Relaxed point defects in LaCu3Zn2 (Cmcm)

Each is one defect in a periodic cell, named by the atoms that it adds and removes. Nearby atoms may have rearranged, and its site needn't be the most stable one. Unless it was free, the lattice is the bulk crystal's, which may come from another functional.

One La vacancy (Cu24La7Zn16), relaxed in r2SCAN:
47
Lattice="0 8.2007 -5.0616 0 8.2007 5.0616 9.7316 0 0" pbc="T T T"
Zn 2.792 8.19 -5.052
Zn 6.94 8.19 -5.052
Cu 1.909 6.238 -3.796
Cu 7.822 6.238 -3.796
Cu 4.866 8.879 -3.796
Zn 2.792 8.19 -2.541
Zn 6.94 8.19 -2.541
La 0 6.758 -1.39
La 4.866 2.527 -1.258
Cu 3.065 5.987 -1.302
Cu 6.667 5.987 -1.302
Cu 1.774 10.088 -1.347
Cu 7.957 10.088 -1.347
La 4.866 10.727 -1.273
Cu 0 11.748 -1.34
Cu 0 3.548 -1.191
Cu 4.866 7.636 -1.209
Cu 3.065 14.188 -1.229
Cu 6.667 14.188 -1.229
Zn 2.134 4.139 0.002
Zn 7.597 4.139 0.002
Zn 2.708 8.193 -0.002
Zn 7.024 8.193 -0.002
Zn 2.082 12.256 -0.013
Zn 7.649 12.256 -0.013
Cu 2.839 2.152 1.265
Cu 6.893 2.152 1.265
Cu 0 4.465 1.265
La 4.866 5.731 1.265
Cu 1.62 6.329 1.265
Cu 8.111 6.329 1.265
Cu 4.866 8.753 1.265
La 0 9.774 1.265
Cu 3.101 10.411 1.265
Cu 6.63 10.411 1.265
Cu 0 12.912 1.265
La 4.866 13.858 1.265
Zn 2.134 4.139 2.529
Zn 7.597 4.139 2.529
Zn 2.708 8.193 2.533
Zn 7.024 8.193 2.533
Zn 2.082 12.256 2.544
Zn 7.649 12.256 2.544
Cu 4.866 7.636 3.739
La 0 6.758 3.921
Cu 1.774 10.088 3.877
Cu 7.957 10.088 3.877

One Cu vacancy (Cu23La8Zn16), relaxed in r2SCAN:
47
Lattice="0 8.2007 -5.0616 0 8.2007 5.0616 9.7316 0 0" pbc="T T T"
Cu 1.804 6.311 -3.796
Cu 7.927 6.311 -3.796
Cu 4.866 8.834 -3.796
La 0 9.87 -3.796
Zn 2.756 8.21 -2.534
Zn 6.976 8.21 -2.534
Cu 0 3.501 -1.39
La 4.866 2.527 -1.273
Cu 3.065 5.986 -1.257
Cu 6.667 5.986 -1.257
La 0 6.607 -1.291
Cu 1.805 10.106 -1.28
Cu 7.927 10.106 -1.28
La 4.866 10.728 -1.258
Cu 3.065 14.186 -1.274
Cu 6.667 14.186 -1.274
Cu 4.866 7.626 -1.247
Cu 0 11.702 -1.141
Zn 2.756 0.01 0.004
Zn 6.976 0.01 0.004
Zn 2.022 4.135 0.01
Zn 7.709 4.135 0.01
Zn 2.732 8.187 -0.003
Zn 7 8.187 -0.003
Zn 2.141 12.302 0.006
Zn 7.591 12.302 0.006
Cu 3.031 2.246 1.265
Cu 6.701 2.246 1.265
La 4.866 5.643 1.265
Cu 1.714 6.298 1.265
Cu 8.017 6.298 1.265
Cu 4.866 8.738 1.265
La 0 9.693 1.265
Cu 3.064 10.391 1.265
Cu 6.667 10.391 1.265
Cu 0 12.851 1.265
La 4.866 13.897 1.265
Zn 2.022 4.135 2.521
Zn 7.709 4.135 2.521
Zn 2.732 8.187 2.534
Zn 7 8.187 2.534
Zn 2.141 12.302 2.525
Zn 7.591 12.302 2.525
La 0 6.607 3.822
Cu 4.866 7.626 3.778
Cu 1.805 10.106 3.81
Cu 7.927 10.106 3.81

One Zn vacancy (Cu24La8Zn15), relaxed in r2SCAN:
47
Lattice="0 8.2007 -5.0616 0 8.2007 5.0616 9.7316 0 0" pbc="T T T"
Cu 1.801 6.301 -3.817
Cu 7.921 6.298 -3.806
La 0.015 9.747 -3.798
Cu 4.85 8.787 -3.694
Zn 2.722 8.186 -2.555
Zn 6.995 8.19 -2.531
La 4.843 2.385 -1.261
Cu 9.723 3.467 -1.262
Cu 3.057 5.981 -1.266
Cu 6.667 5.984 -1.27
La 9.729 6.6 -1.266
Cu 4.857 7.637 -1.265
Cu 1.787 10.09 -1.269
Cu 7.931 10.095 -1.27
La 4.856 10.768 -1.273
Cu 9.723 11.759 -1.271
Cu 6.607 14.197 -1.268
Cu 3.098 14.216 -1.245
Zn 2.1 4.09 -0.002
Zn 7.608 4.081 -0.006
Zn 2.719 8.188 -0.005
Zn 7.002 8.187 -0.007
Zn 2.121 12.291 0.002
Zn 7.586 12.296 0.002
Cu 2.826 16.376 0.001
Zn 6.896 16.357 -0.012
Cu 4.859 8.781 1.146
Cu 3.04 2.181 1.245
Cu 6.671 2.179 1.246
La 4.855 5.69 1.248
Cu 9.724 12.863 1.246
Cu 9.723 4.657 1.287
Cu 1.786 6.316 1.28
Cu 7.927 6.301 1.275
La 9.73 9.765 1.258
Cu 3.058 10.383 1.277
Cu 6.668 10.379 1.281
La 4.844 13.909 1.278
Zn 2.126 4.105 2.53
Zn 7.587 4.096 2.525
Zn 6.888 8.155 2.539
Zn 2.104 12.28 2.534
Zn 7.607 12.281 2.533
Zn 2.844 8.161 2.581
La 0.016 6.671 3.803
Cu 1.825 10.048 3.804
Cu 7.891 10.048 3.792
